Relaxed structures: Au5Sn with Zn on 10 of 20 Au sites

The cell and atoms relaxed within their starting symmetry. The learned potential PET-MAD chose the sites of any additives.

The crystal (Au10Sn4Zn10), relaxed in r2SCAN:
24
Lattice="7.4854 -1.1204 -0.5755 -0.2414 7.2431 0.278 2.5305 2.941 8.1104" pbc="T T T"
Au 6.086 -0.072 -0.406
Au 6.284 4.279 0.409
Zn 4.772 2.076 0.587
Sn 3.761 5.374 0.695
Au 2.391 2.713 1.697
Zn 0.371 7.38 1.832
Au 6.716 0.988 2.262
Zn 0.647 4.508 2.556
Au 2.536 6.421 2.895
Zn 4.26 1.462 3.111
Au 5.998 3.45 3.61
Sn 5.391 6.164 4.068
Zn 1.256 8.561 4.084
Sn 3.164 3.913 4.201
Zn 8.397 4.763 4.259
Au 8.121 2.021 4.986
Au 3.131 7.495 5.605
Zn 5.45 1.782 5.824
Zn 8.03 6.735 6.002
Zn 6.869 4.159 6.126
Zn 2.911 2.482 6.85
Au 5.593 6.367 6.913
Au 5.104 3.465 7.877
Sn 2.808 6.154 8.007
